Relaxed structures: amorphous Si59Al31Na10 oxide

A learned potential made each cell by melting and quenching, and DFT then relaxed it at 0 K.

A cell of the glass, with its volume free (Al12Na4O64Si22), relaxed in r2SCAN+rVV10:
102
Lattice="11.1752 0 0 0 11.1752 0 0 0 11.1752" pbc="T T T"
Si 7.833 10.736 0.029
O 9.321 10.15 0.08
Si 1.199 7.051 0.409
O 7.562 1.061 0.486
Si 4.271 2.728 0.535
O 9.748 5.159 0.531
Al 9.703 8.482 0.469
Al 6.603 7.894 0.685
O 2.471 7.952 0.753
Na 0.991 2.312 1.017
Al 7.223 2.705 1.07
O 7.057 9.681 1.169
O 3.251 1.719 1.387
O 5.533 3.074 1.429
O 6.84 6.378 1.61
O 0.713 6.405 1.836
O 8.535 3.308 2.018
Si 9.667 4.422 1.962
O 5.021 8.662 1.983
Al 3.21 8.671 2.105
O 2.766 10.366 2.146
O 9.992 8.227 2.207
O 5.236 0.149 2.336
Si 3.643 0.493 2.389
O 11.013 3.61 2.431
Si 5.984 9.904 2.402
Si 10.704 6.903 2.844
O 9.635 5.676 3.041
Si 6.559 6.009 3.183
O 4.988 6.32 3.445
O 6.786 4.477 3.502
O 0.706 1.699 3.712
O 2.924 7.94 3.73
O 6.8 9.584 3.713
O 3.315 0.957 3.93
Si 10.978 3.014 3.969
O 7.009 2.016 4.107
Na 10.56 9.591 4.095
O 7.43 6.817 4.273
O 0.187 7.327 4.265
O 4.56 3.32 4.354
O 9.555 2.471 4.474
Si 6.176 3.396 4.521
Si 4.085 7.088 4.499
O 8.725 11.134 4.511
Al 1.713 0.762 4.66
Si 8.348 1.528 4.923
O 0.255 4.118 5.029
Si 7.74 9.916 4.994
O 1.348 10.33 5.078
Al 3.947 1.997 5.237
Al 1.564 7.16 5.289
O 3.117 6.101 5.388
O 8.721 8.661 5.378
O 4.965 8.024 5.492
Si 8.196 7.113 5.669
O 5.283 1.388 6.087
O 2.337 1.681 6.139
O 6.468 3.732 6.082
O 9.378 6.145 6.136
O 6.782 10.229 6.19
Al 10.832 5.133 6.313
O 3.743 10.421 6.307
Si 2.24 9.875 6.393
O 8.102 1.548 6.498
O 2.126 8.304 6.508
O 1.087 6.114 6.712
Al 5.334 10.901 6.788
O 7.014 7.179 6.854
Si 5.465 7.721 7.009
Al 6.614 2.219 7.107
Al 2.858 5.923 7.229
O 4.495 6.586 7.628
O 1.537 10.733 7.606
Si 1.855 1.141 7.681
Na 6.432 5.173 7.805
O 10.717 4.35 7.864
O 5.434 9.064 7.985
O 0.481 1.871 8.072
O 5.675 0.732 8.264
O 2.768 4.693 8.488
O 7.026 3.104 8.556
O 3.08 1.376 8.705
Si 10.979 3.133 8.848
Na 10.533 6.414 9.047
Si 4.482 0.819 9.346
O 8.397 5.339 9.281
Si 8.156 3.713 9.48
O 9.539 2.818 9.552
Si 5.617 9.417 9.602
O 7.022 10.218 9.878
O 4.379 10.46 9.918
O 0.924 3.455 10.028
Si 2.224 4.489 9.992
O 4.856 1.865 10.479
O 1.636 5.899 10.515
O 5.589 8.073 10.463
O 11.124 7.812 10.865
O 7.457 3.953 10.964
O 3.283 3.878 11.091
Al 8.233 5.705 11.053
O 8.254 7.512 11.132

A cell of the glass, with its volume free (Al11Na3O62Si22), relaxed in r2SCAN+rVV10:
98
Lattice="10.919 0 0 0 10.919 0 0 0 10.919" pbc="T T T"
O 3.088 2.093 0.113
Na 6.216 7.799 0.178
O 9.962 10.684 0.278
O 4.788 0.113 0.428
O 8.24 1.518 0.426
O 1.018 8.908 0.473
Si 6.92 2.4 0.926
O 8.151 6.403 1.014
O 7.057 9.935 1.036
Al 2.099 0.955 1.136
Al 9.753 1.344 1.51
O 7.125 3.823 1.507
Al 1.998 5.644 1.591
Si 5.841 10.774 1.663
O 0.681 1.748 1.776
O 5.82 6.428 1.941
O 10.713 7.023 1.92
Si 0.788 8.269 1.929
O 2.634 10.512 1.977
O 6.334 1.37 2.092
O 0.921 4.445 2.15
Al 7.209 5.345 2.249
O 9.563 2.938 2.304
O 3.527 5.142 2.299
Al 9.066 7.155 2.305
O 2.118 7.392 2.439
Si 0.204 3.139 2.631
O 9.286 0.34 2.889
O 8.676 8.694 2.922
O 5.064 10.111 2.906
Si 4.827 5.745 2.988
O 0.299 9.391 2.988
Si 3.49 10.427 3.325
O 8.454 5.937 3.524
Si 9.687 9.819 3.455
O 5.937 4.781 3.766
O 3.38 1.026 3.903
Na 7.658 1.619 4.041
Al 2.692 7.647 4.106
O 0.493 2.824 4.196
O 4.393 6.852 4.16
O 2.974 9.305 4.323
O 5.386 2.357 4.935
O 10.184 7.222 5.03
Si 9.101 5.998 5.06
O 9.718 9.806 5.096
Si 3.995 1.66 5.254
Al 5.839 3.98 5.4
O 9.892 4.649 5.358
Si 10.527 3.162 5.492
O 2.409 6.583 5.479
O 9.273 2.14 5.681
Si 3.991 6.415 5.789
O 3.017 2.788 5.897
Si 10.261 8.559 5.979
O 4.697 5.058 6.202
O 7.986 6.372 6.193
O 4.051 0.445 6.318
O 7.224 3.584 6.352
O 0.834 8.831 6.52
O 4.47 7.678 6.658
O 0.589 3.064 6.761
Si 8.175 2.408 6.914
O 7.392 0.986 7.094
Si 2.092 2.695 7.2
O 9.356 8.275 7.29
O 6.842 8.495 7.396
Si 8.049 7.345 7.528
Si 3.606 0.056 7.829
O 2.091 1.13 7.863
Si 5.215 8.301 7.947
Al 6.925 10.424 7.862
O 5.146 9.976 7.976
O 9.086 2.954 8.138
Si 1.36 8.783 8.055
O 2.762 9.596 8.139
O 2.513 3.416 8.584
O 1.518 7.255 8.596
O 0.13 4.945 8.763
O 7.905 6.617 8.928
O 4.27 1.073 8.959
O 0.254 9.579 8.966
Si 10.075 3.671 9.245
Na 3.635 5.587 9.202
O 4.991 7.493 9.258
O 7.77 10.214 9.298
Al 1.787 2.03 9.569
Si 0.689 6.24 9.625
O 0.144 2.539 9.853
O 10.299 6.966 10.185
O 9.077 4.333 10.314
Al 8.83 6.043 10.318
O 1.481 0.381 10.482
Si 4.528 1.451 10.48
Si 0.396 10.081 10.473
O 5.804 2.424 10.639
O 1.807 5.861 10.775
Al 8.192 10.681 10.835

A cell of the glass, with its volume free (Al12Na4O64Si22), relaxed in r2SCAN+rVV10:
102
Lattice="11.2738 0 0 0 11.2738 0 0 0 11.2738" pbc="T T T"
Al 6.303 4.647 0.199
O 6.734 8.03 0.392
O 4.55 4.036 0.53
Si 1.904 10.308 0.607
O 1.362 0.525 0.675
O 9.16 2.113 0.884
O 3.437 10.075 1.04
Na 4.281 1.325 1.053
O 1.78 5.11 1.276
Si 10.566 10.069 1.271
O 7.048 5.456 1.47
O 0.835 9.519 1.561
O 9.702 8.739 1.669
Al 7.17 7.133 1.782
Al 3.401 4.537 1.974
O 10.095 0.003 2.244
O 4.156 6.112 2.159
Si 9.157 1.321 2.292
O 7.594 1.014 2.566
O 3.272 2.881 2.581
O 5.471 10.801 2.628
Al 3.872 10.186 2.745
Al 0.838 5.512 2.772
O 10.848 4.369 2.932
Na 8.421 4.356 2.959
O 8.568 6.994 3.049
O 0.1 7.055 2.972
Si 9.989 7.853 2.977
O 2.84 0.262 3.211
O 6.149 7.429 3.265
Si 4.516 7.121 3.355
O 3.712 8.539 3.431
Si 6.76 11.222 3.473
Si 2.522 1.802 3.585
O 9.615 2.265 3.555
O 0.934 2.164 3.654
O 7.758 9.933 3.653
O 2.187 5.24 3.876
Si 10.953 3.124 3.963
O 10.059 8.801 4.308
Al 7.388 6.963 4.505
Na 1.394 8.481 4.483
O 4.436 6.231 4.728
O 6.394 0.563 4.892
Si 8.648 9.429 4.91
O 7.425 5.343 5.009
O 3.038 1.994 5.087
Si 3.01 5.601 5.253
O 10.96 3.825 5.444
O 7.846 8.208 5.592
O 9.048 10.667 5.827
O 7.66 2.966 6.029
O 2.364 6.871 6.033
Al 6.569 1.652 6.2
O 3.214 4.327 6.23
Si 3.584 2.724 6.386
Si 7.637 4.511 6.398
O 5.134 2.48 6.584
Si 10.656 4.51 6.915
O 9.087 4.874 7.02
O 9.911 1.351 7.248
Si 8.914 0.101 7.261
O 0.099 5.898 7.353
O 7.329 0.585 7.512
O 6.533 5.028 7.505
Al 3.086 7.484 7.486
O 2.923 2.005 7.702
O 2.591 9.205 7.749
O 4.626 6.857 7.862
O 11.178 3.457 8.025
O 9.187 10.377 8.446
Si 5.888 6.114 8.491
Si 10.542 2.074 8.571
O 4.958 0.474 8.942
Al 0.361 6.596 8.898
O 0.043 8.488 8.948
Si 3.898 1.686 8.971
O 2.072 7.205 8.984
Si 1.663 8.844 9.018
Al 6.661 0.049 9.14
O 6.954 7.1 9.118
O 4.672 3.118 9.238
O 0.358 1.133 9.253
O 9.323 2.467 9.557
O 6.567 9.632 9.581
Al 9.947 9.46 9.655
O 5.359 5.387 9.965
O 2.639 4.753 10.099
Si 4.139 4.257 10.203
O 8.895 8.243 10.193
Si 7.304 8.306 10.161
Na 4.407 9.766 10.238
O 3.019 1.543 10.308
O 1.987 9.688 10.329
O 0.216 5.756 10.402
O 7.44 0.854 10.452
Al 1.288 1.617 10.622
Si 8.286 2.185 10.759
O 7.264 3.415 10.875
Si 1.243 4.686 11.004
O 10.417 10.404 11.005
O 0.766 3.19 11.108

A cell of the glass, with its volume free (Al12Na4O64Si22), relaxed in r2SCAN+rVV10:
102
Lattice="11.2439 0 0 0 11.2439 0 0 0 11.2439" pbc="T T T"
O 1.621 3.551 0.321
Al 2.877 4.78 0.25
O 7.659 9.775 0.26
Si 7.356 8.233 0.546
O 5.708 8.074 0.589
Si 4.489 9.134 0.616
Si 0.085 0.403 0.731
O 4.47 3.979 0.68
O 0.25 7.51 0.678
O 9.868 10.943 0.829
O 8.204 5.21 0.939
O 1.248 10.542 0.898
O 5.727 1.631 1.097
O 3.087 8.681 1.319
O 2.595 5.982 1.431
O 4.868 10.402 1.482
Al 1.705 7.463 1.606
O 0.331 1.499 1.891
O 8.027 7.657 1.907
Al 1.253 2.91 1.959
Al 4.779 2.823 2.061
Al 5.844 0.283 2.318
Si 8.469 6.126 2.266
Al 2.077 9.97 2.274
O 2.979 2.498 2.503
O 10.015 5.98 2.688
O 0.667 4.075 3.025
O 1.35 8.547 3.041
O 7.352 11.175 2.977
O 5.714 3.809 3.059
O 4.838 1.235 3.446
O 2.569 11.14 3.43
O 7.569 5.663 3.512
Si 3.22 1.312 3.688
Si 11.051 5.231 3.685
O 8.845 2.119 3.794
Na 3.104 5.629 3.827
Si 8.333 0.602 4.069
Si 6.462 4.667 4.165
O 0.891 6.299 4.218
O 9.578 10.842 4.413
Al 0.628 7.995 4.585
O 5.275 5.614 4.771
O 10.13 4.738 4.95
O 10.208 8.334 4.971
O 2.854 1.971 5.104
Al 8.239 2.59 5.4
O 7.149 3.922 5.4
O 7.518 0.965 5.493
Si 9.493 9.681 5.538
O 7.876 9.367 5.709
O 3.947 7.398 5.828
Na 8.892 6.514 5.973
O 1.533 8.361 6.005
Na 5.527 0.294 6.117
O 0.788 3.356 6.055
Si 5.221 6.438 6.173
Si 10.56 3.955 6.317
O 6.579 7.284 6.371
Si 2.101 2.515 6.454
O 9.497 2.79 6.618
Si 2.67 7.631 6.829
Si 7.19 8.661 7.006
O 10.089 10.127 6.984
O 1.653 1.191 7.312
O 3.09 3.446 7.278
O 10.424 5.145 7.441
O 4.979 5.522 7.455
O 2.302 6.228 7.547
O 6.081 9.615 7.686
O 4.043 0.202 8.015
Al 3.428 4.978 7.986
O 8.38 8.21 7.978
O 3.278 8.652 7.969
Na 10.274 1.058 8.102
Al 9.618 9.339 8.496
Si 2.585 0.653 8.561
Al 5.136 10.398 8.887
Si 10.534 4.88 9.058
O 0.02 3.454 9.169
O 1.9 10.524 9.18
O 10.743 8.468 9.445
Si 2.654 9.118 9.371
O 9.076 10.697 9.461
O 2.59 1.834 9.648
O 9.007 4.986 9.653
O 3.748 4.762 9.807
O 0.227 5.948 9.821
O 5.839 2.751 10.001
O 5.847 0.13 10.072
O 1.951 7.896 10.099
Al 1.08 2.524 10.188
O 4.109 9.432 10.211
O 6.377 5.229 10.305
Si 0.357 7.492 10.328
Si 5.202 4.163 10.436
O 0.093 1.164 10.548
Si 7.919 5.65 10.642
O 7.914 7.273 10.596
Si 6.349 1.426 10.806
Si 8.676 10.959 10.991
O 7.929 1.192 11.056

A cell of the glass, with its volume free (Al11Na3O62Si22), relaxed in r2SCAN+rVV10:
98
Lattice="11.2568 0 0 0 11.2568 0 0 0 11.2568" pbc="T T T"
O 7.215 8.502 0.123
O 4.975 4.378 0.236
O 0.058 1.78 0.282
O 2.387 4.947 0.337
O 2.108 11.122 0.283
O 9.862 3.852 0.703
O 2.033 7.615 0.663
O 8.55 10.619 0.781
Al 1.567 1.359 0.893
O 3.081 2.484 0.868
O 6.788 6.115 0.932
Si 8.224 0.904 1.111
O 9.321 7.059 1.089
O 4.599 10.714 1.149
Si 7.696 7.431 1.231
Si 1.964 6.144 1.375
O 6.711 0.942 1.636
O 0.393 5.901 1.665
Si 5.455 0.185 2.32
Si 10.247 6.413 2.274
O 9.12 1.639 2.363
Al 9.876 3.508 2.394
O 2.976 6.263 2.625
O 1.837 1.348 2.672
Al 3.352 2.322 2.692
O 7.525 8.004 2.708
O 9.442 5.133 3.049
O 4.655 1.332 3.064
O 11.239 3.056 3.318
O 2.97 3.805 3.348
O 5.908 10.283 3.427
O 10.486 7.293 3.593
Al 7.502 9.399 3.671
O 8.661 10.651 3.657
Si 9.427 0.754 3.806
O 11.017 0.501 3.932
Si 0.766 1.779 3.859
Si 3.299 5.265 3.899
O 4.777 5.353 4.485
Al 9.701 6.111 4.692
O 9.043 1.868 4.88
O 2.152 5.778 4.948
Na 2.123 8.157 5.09
O 1.653 1.987 5.175
Al 5.384 9.954 5.201
O 7.295 3.806 5.347
O 7.019 9.137 5.379
O 10.828 5.141 5.547
O 8.476 6.963 5.498
O 4.553 0.151 5.616
Al 5.646 4.368 5.641
O 4.373 8.601 5.595
Si 7.933 2.45 5.913
O 4.687 2.896 5.892
O 6.816 1.261 5.953
Si 1.041 5.404 6.101
Si 5.227 1.444 6.259
Si 7.975 8.172 6.42
Si 1.422 2.459 6.724
O 1.67 4.08 6.856
O 11.137 2.171 7.008
O 9.079 9.157 6.986
O 1.107 6.673 7.065
O 5.67 5.162 7.18
Si 4.153 8.683 7.22
O 8.607 2.538 7.376
O 2.595 8.981 7.374
O 7.087 7.5 7.607
O 2.398 1.673 7.708
O 5.188 9.814 7.753
O 5.172 1.331 7.956
O 4.538 7.291 8.005
Si 9.941 1.89 8.056
Si 5.953 6.449 8.062
Na 3.142 5.286 8.221
Al 1.401 7.995 8.161
O 9.854 0.329 8.347
Al 9.921 9.834 8.357
O 0.136 8.983 8.689
Al 3.662 1.809 8.829
Al 5.529 11.054 8.882
O 10.241 2.829 9.373
O 2.267 7.136 9.445
O 6.214 5.916 9.587
O 3.42 3.317 9.675
O 9.103 9.347 9.83
O 4.122 0.413 9.924
O 6.79 10.74 9.987
O 3.599 9.233 10.46
Si 3.105 7.712 10.672
Si 7.894 9.827 10.719
Na 10.928 8.362 10.834
Si 10.048 2.605 10.949
O 8.619 1.786 11.096
Si 5.634 5.834 11.092
O 4.405 6.883 11.141
Si 3.58 10.683 11.147
Si 3.48 3.81 11.207

A cell of the glass, with its volume free (Al12Na4O64Si22), relaxed in r2SCAN+rVV10:
102
Lattice="11.2328 0 0 0 11.2328 0 0 0 11.2328" pbc="T T T"
O 3.789 4.601 0.041
O 4.19 10.955 0.037
Al 4.34 2.821 0.134
Al 1.964 4.77 0.067
Si 5.609 10.222 0.109
O 7.676 7.42 0.198
Al 6.687 1.782 0.298
O 9.977 0.416 0.434
O 2.927 1.917 0.537
Si 9.669 1.981 0.575
Al 2.636 0.065 0.832
Si 4.253 6.072 0.775
O 8.165 2.433 0.883
Al 1.282 2.453 1.133
O 10.008 6.897 1.227
O 5.519 2.534 1.349
O 5.722 9.2 1.341
O 5.63 6.098 1.547
Al 6.572 7.676 1.484
O 1.161 0.809 1.692
O 10.727 2.543 1.729
O 1.729 4.1 1.771
O 2.927 6.226 1.776
O 2.871 10.25 2.25
Na 6.553 4.158 2.478
O 0.579 8.729 2.454
Al 10.746 7.395 2.739
Si 1.933 5.373 2.775
Al 11.225 1.074 3.017
O 7.12 7.842 3.101
O 0.567 6.015 3.193
Si 1.68 9.653 3.152
O 9.619 0.754 3.612
Na 4.73 0.202 3.737
O 7.42 10.454 3.946
O 0.831 10.838 3.923
O 2.619 4.736 4.206
O 4.119 6.879 4.161
Si 6.792 8.95 4.193
O 0.987 2.076 4.265
O 9.799 7.35 4.304
Na 9.783 5.094 4.428
O 2.454 8.874 4.362
O 5.348 4.524 4.512
O 5.184 9.238 4.47
Si 8.808 11.063 4.632
Si 4.082 5.428 4.837
Si 3.874 8.353 4.849
Al 1.503 3.44 5.248
O 9.669 9.784 5.159
Al 1.323 0.56 5.299
O 5.009 1.942 5.377
O 7.52 8.345 5.522
Si 9.164 8.28 5.488
O 7.59 3.124 5.645
O 3.001 0.342 5.695
Al 5.886 3.412 5.778
O 0.047 4.184 5.851
O 8.364 0.617 5.982
O 2.675 2.838 6.345
Si 3.759 1.607 6.367
O 3.95 5.581 6.43
O 3.748 8.153 6.446
O 0.159 0.571 6.559
Si 8.153 2.03 6.707
O 9.464 7.89 7.045
Si 10.373 4.045 7.193
O 9.545 2.655 7.271
O 9.34 5.304 7.325
Si 3.902 6.87 7.414
O 5.581 3.681 7.503
O 4.401 1.391 7.877
O 7.149 1.693 7.992
O 0.219 6.559 7.968
Si 0.372 0.239 8.101
Si 9.843 6.694 8.065
O 1.721 10.548 8.171
Si 5.666 2.327 8.369
O 2.698 6.57 8.416
O 5.156 7.214 8.398
O 0.104 4.036 8.49
O 0.813 1.577 8.929
O 10.447 10.792 9
Si 1.284 6.854 9.124
O 3.502 9.114 9.32
Na 8.098 10.202 9.448
O 1.038 8.391 9.53
Si 2.019 9.665 9.472
Si 0.141 2.864 9.569
O 9.443 6.834 9.626
Si 4.758 8.167 9.657
O 5.578 2.457 10.036
O 5.915 9.23 10.011
O 9.984 2.659 10.34
O 1.242 6.036 10.493
Al 10.754 10.42 10.726
O 1.151 3.331 10.758
O 1.453 10.484 10.813
O 4.255 7.21 10.883
O 9.739 9.054 10.954
O 6.796 0.094 11.2
Si 9.254 7.531 11.158
